Relaxed structures: Pm-3m NiAl(110) on Fm-3m Rb2Te(110)

9 cells of NiAl(110) on 2 of Rb2Te(110), with [2-21] along [001]; the film is strained by −1.0% and −1.0% in the plane and +0.7% along its normal. The learned potential PET-MAD placed the film on the substrate, for up to three pairs of terminations. DFT then relaxed up to 6 Å on each side of the interface, with the rest of the substrate held and the rest of the film rigid, and the same atoms of each slab alone.

The interface (54 Al, 54 Ni, 24 Rb and 12 Te atoms), relaxed in r2SCAN+rVV10:
144
Lattice="0 8.4885 0 -12.0045 0 0 0 0 43.2" pbc="T T F"
Rb -6.007 2.265 7.513
Rb -0.005 2.265 7.513
Rb -6.009 6.221 7.514
Rb -0.007 6.221 7.514
Te -9.012 4.243 7.642
Te -3.01 4.243 7.642
Te -6.011 8.488 10.409
Te -0.008 8.488 10.409
Rb -9.007 2.107 10.536
Rb -3.005 2.107 10.536
Rb -9.005 6.378 10.532
Rb -3.003 6.378 10.532
Rb -6.002 2.122 13.488
Rb 0 2.122 13.488
Te -9.003 4.244 13.488
Te -3.001 4.244 13.488
Rb -6.002 6.366 13.488
Rb 0 6.366 13.488
Te -6.002 0 16.489
Te 0 0 16.489
Rb -9.003 2.122 16.489
Rb -3.001 2.122 16.489
Rb -9.003 6.366 16.489
Rb -3.001 6.366 16.489
Rb -12.001 2.175 19.381
Te -9.018 4.246 19.447
Te -3.016 4.242 19.382
Rb -6.031 6.314 19.38
Rb -6.007 2.142 19.69
Rb -0.029 6.346 19.692
Rb -2.588 2.209 22.387
Rb -3.493 6.26 22.391
Rb -9.368 2.106 22.5
Rb -8.711 6.388 22.501
Te -5.866 0.647 23.09
Te -0.227 7.841 23.092
Ni -4.416 0.49 25.445
Al -11.699 1.018 25.402
Al -5.038 2.887 25.411
Al -7.733 3.796 25.435
Al -10.382 4.7 25.434
Al -1.073 5.61 25.413
Al -6.415 7.479 25.404
Ni -1.694 8.007 25.445
Al -9.057 0.004 25.527
Ni -7.047 1.419 25.468
Ni -11.068 7.077 25.468
Al -2.388 1.903 25.566
Ni -9.721 2.371 25.618
Ni -0.388 3.31 25.577
Ni -3.056 4.249 25.566
Ni -5.723 5.186 25.577
Ni -8.393 6.125 25.619
Al -3.723 6.594 25.567
Al -3.055 0.004 27.466
Ni -10.411 0.483 27.512
Al -5.726 0.943 27.474
Ni -1.035 1.404 27.511
Al -8.369 1.885 27.51
Ni -3.751 2.359 27.523
Al -11.063 2.851 27.543
Ni -6.377 3.294 27.487
Al -1.729 3.772 27.542
Ni -9.058 4.248 27.536
Al -4.382 4.725 27.542
Ni -11.739 5.202 27.486
Al -7.052 5.646 27.544
Ni -2.36 6.137 27.524
Al -9.746 6.611 27.51
Ni -5.076 7.092 27.511
Al -0.385 7.553 27.475
Ni -7.705 8.013 27.513
Al -9.058 0.004 29.543
Ni -4.389 0.476 29.529
Ni -7.052 1.413 29.538
Al -2.392 1.883 29.543
Al -3.72 6.612 29.543
Ni -11.064 7.082 29.538
Ni -1.722 8.02 29.529
Al -11.725 0.946 29.557
Ni -9.719 2.371 29.553
Al -5.061 2.833 29.551
Ni -0.397 3.299 29.575
Al -7.716 3.772 29.553
Ni -3.056 4.248 29.584
Al -10.4 4.724 29.553
Ni -5.715 5.197 29.575
Al -1.05 5.663 29.551
Ni -8.398 6.125 29.553
Al -6.392 7.55 29.557
Al -3.056 0.004 31.579
Ni -10.392 0.475 31.588
Al -5.724 0.947 31.579
Ni -1.055 1.418 31.588
Al -8.392 1.89 31.579
Ni -3.723 2.361 31.588
Al -11.059 2.833 31.579
Ni -6.39 3.304 31.588
Al -1.722 3.776 31.579
Ni -9.058 4.248 31.588
Al -4.39 4.72 31.579
Ni -11.726 5.191 31.588
Al -7.058 5.663 31.579
Ni -2.389 6.134 31.588
Al -9.725 6.606 31.579
Ni -5.056 7.077 31.588
Al -0.389 7.549 31.579
Ni -7.724 8.02 31.588
Al -9.059 0.004 33.62
Ni -4.391 0.475 33.568
Al -11.726 0.947 33.62
Ni -7.058 1.419 33.568
Al -2.39 1.89 33.62
Ni -9.726 2.362 33.568
Al -5.057 2.834 33.62
Ni -0.389 3.305 33.568
Al -7.725 3.777 33.62
Ni -3.057 4.248 33.568
Al -10.393 4.72 33.62
Ni -5.724 5.191 33.568
Al -1.056 5.663 33.62
Ni -8.392 6.134 33.568
Al -3.724 6.606 33.62
Ni -11.06 7.077 33.568
Al -6.391 7.549 33.62
Ni -1.723 8.021 33.568
Ni -10.391 0.479 35.553
Ni -1.054 1.423 35.553
Ni -3.722 2.366 35.553
Ni -6.389 3.309 35.553
Ni -9.057 4.252 35.553
Ni -11.725 5.195 35.553
Ni -2.388 6.138 35.553
Ni -5.055 7.082 35.553
Ni -7.723 8.025 35.553
Al -3.055 0.008 35.703
Al -5.723 0.952 35.703
Al -8.391 1.895 35.703
Al -11.058 2.838 35.703
Al -1.722 3.781 35.703
Al -4.389 4.724 35.703
Al -7.057 5.667 35.703
Al -9.725 6.611 35.703
Al -0.388 7.554 35.703

The strained slab of Pm-3m NiAl(110) alone (54 Al and 54 Ni atoms), relaxed in r2SCAN+rVV10:
108
Lattice="0 8.4885 0 -12.0045 0 0 0 0 24" pbc="T T F"
Al -9.063 0.004 6.805
Al -11.731 0.948 6.805
Al -2.394 1.891 6.805
Al -5.062 2.834 6.805
Al -7.73 3.777 6.805
Al -10.397 4.72 6.805
Al -1.06 5.663 6.805
Al -3.728 6.607 6.805
Al -6.396 7.55 6.805
Ni -4.395 0.476 7.017
Ni -7.063 1.419 7.017
Ni -9.73 2.362 7.017
Ni -0.393 3.306 7.017
Ni -3.061 4.249 7.017
Ni -5.729 5.192 7.017
Ni -8.396 6.135 7.017
Ni -11.064 7.078 7.017
Ni -1.727 8.021 7.017
Al -3.061 0.004 8.94
Ni -10.397 0.476 8.947
Al -5.729 0.947 8.94
Ni -1.061 1.419 8.947
Al -8.397 1.89 8.94
Ni -3.728 2.362 8.947
Al -11.064 2.833 8.94
Ni -6.396 3.305 8.947
Al -1.727 3.777 8.94
Ni -9.063 4.248 8.947
Al -4.395 4.72 8.94
Ni -11.731 5.191 8.947
Al -7.063 5.663 8.94
Ni -2.394 6.135 8.947
Al -9.73 6.606 8.94
Ni -5.062 7.078 8.947
Al -0.394 7.549 8.94
Ni -7.73 8.021 8.947
Al -9.063 0.004 10.98
Ni -4.395 0.475 10.969
Al -11.731 0.947 10.98
Ni -7.063 1.419 10.969
Al -2.394 1.89 10.98
Ni -9.73 2.362 10.969
Al -5.062 2.833 10.98
Ni -0.394 3.305 10.969
Al -7.73 3.776 10.98
Ni -3.061 4.248 10.969
Al -10.397 4.72 10.98
Ni -5.729 5.191 10.969
Al -1.061 5.663 10.98
Ni -8.397 6.134 10.969
Al -3.728 6.606 10.98
Ni -11.064 7.078 10.969
Al -6.396 7.549 10.98
Ni -1.727 8.021 10.969
Al -3.062 0.004 13.008
Ni -10.397 0.475 13.016
Al -5.729 0.947 13.008
Ni -1.06 1.418 13.016
Al -8.397 1.89 13.008
Ni -3.728 2.361 13.016
Al -11.065 2.833 13.008
Ni -6.396 3.305 13.016
Al -1.728 3.776 13.008
Ni -9.063 4.248 13.016
Al -4.395 4.72 13.008
Ni -11.731 5.191 13.016
Al -7.063 5.663 13.008
Ni -2.394 6.134 13.016
Al -9.731 6.606 13.008
Ni -5.062 7.077 13.016
Al -0.394 7.549 13.008
Ni -7.729 8.021 13.016
Al -9.064 0.004 15.048
Ni -4.396 0.475 14.996
Al -11.732 0.948 15.048
Ni -7.064 1.419 14.996
Al -2.395 1.891 15.048
Ni -9.731 2.362 14.996
Al -5.063 2.834 15.048
Ni -0.395 3.305 14.996
Al -7.73 3.777 15.048
Ni -3.062 4.248 14.996
Al -10.398 4.72 15.048
Ni -5.73 5.191 14.996
Al -1.061 5.663 15.048
Ni -8.398 6.135 14.996
Al -3.729 6.606 15.048
Ni -11.065 7.078 14.996
Al -6.396 7.55 15.048
Ni -1.728 8.021 14.996
Ni -10.396 0.479 16.981
Ni -1.059 1.423 16.981
Ni -3.727 2.366 16.981
Ni -6.395 3.309 16.981
Ni -9.062 4.252 16.981
Ni -11.73 5.195 16.981
Ni -2.393 6.138 16.981
Ni -5.061 7.082 16.981
Ni -7.728 8.025 16.981
Al -3.061 0.009 17.131
Al -5.728 0.952 17.131
Al -8.396 1.895 17.131
Al -11.064 2.838 17.131
Al -1.727 3.781 17.131
Al -4.394 4.725 17.131
Al -7.062 5.668 17.131
Al -9.73 6.611 17.131
Al -0.393 7.554 17.131
